Relaxed point defects in MgCdTe2 (P-4m2)

Each is one defect in a periodic cell, named by the atoms that it adds and removes. Nearby atoms may have rearranged, and its site needn't be the most stable one. Unless it was free, the lattice is the bulk crystal's, which may come from another functional.

One Cd vacancy (Cd15Mg16Te32), relaxed in r2SCAN:
63
Lattice="-9.2218 -9.2218 0 0 -18.4436 0 0 9.2218 12.974" pbc="T T T"
Mg -4.601 -18.499 0.001
Mg -4.601 -13.778 0.001
Mg -0.01 -9.277 0.001
Mg -0.01 -4.556 0.001
Te -8.323 -25.36 1.538
Te -5.509 -6.916 1.538
Te -9.149 -20.791 1.577
Te -4.684 -20.791 1.577
Te -9.218 -16.138 1.559
Te -4.614 -16.138 1.559
Te -9.149 -11.485 1.577
Te -4.684 -11.485 1.577
Cd -2.305 -11.527 3.084
Cd -2.305 -2.305 3.084
Cd -6.916 -16.138 3.267
Cd -6.916 -20.861 3.411
Cd -6.916 -11.415 3.411
Cd -2.756 -16.138 3.633
Cd -1.855 -6.916 3.633
Te -6.916 -9.048 4.832
Te -6.916 -4.785 4.832
Te -6.916 -18.442 4.928
Te -6.916 -13.834 4.928
Te -2.281 -13.745 4.91
Te -2.33 -9.309 4.91
Te -2.33 -4.523 4.91
Te -2.281 -0.088 4.91
Mg -4.604 -13.781 6.515
Mg -0.007 -9.274 6.515
Mg -9.107 -9.2 6.451
Mg -4.726 -9.2 6.451
Mg -9.107 -4.632 6.451
Mg -4.726 -4.632 6.451
Mg -0.007 -4.559 6.515
Mg -4.604 -0.052 6.515
Te -4.561 -16.138 8.022
Te -0.05 -6.916 8.022
Te -0.064 -11.582 8.082
Te -4.547 -11.473 8.082
Te -4.586 -6.916 8.084
Te -4.547 -2.36 8.082
Te -0.064 -2.251 8.082
Te -0.024 2.305 8.084
Cd -6.916 -16.138 9.609
Cd -6.916 -11.404 9.614
Cd -6.916 -2.428 9.614
Cd -6.916 -6.916 9.696
Cd -2.305 -11.527 9.842
Cd -2.308 -6.916 9.76
Cd -2.305 -2.305 9.842
Cd -2.303 2.305 9.76
Te -6.916 -13.763 11.157
Te -6.916 -0.069 11.157
Te -6.916 -9.196 11.398
Te -6.916 -4.637 11.398
Te -2.232 -9.187 11.485
Te -2.232 -4.646 11.485
Te -2.379 0.035 11.485
Te -2.379 4.576 11.485
Mg -9.029 -13.869 12.933
Mg -4.804 -13.869 12.933
Mg -9.029 0.036 12.933
Mg -4.804 0.036 12.933
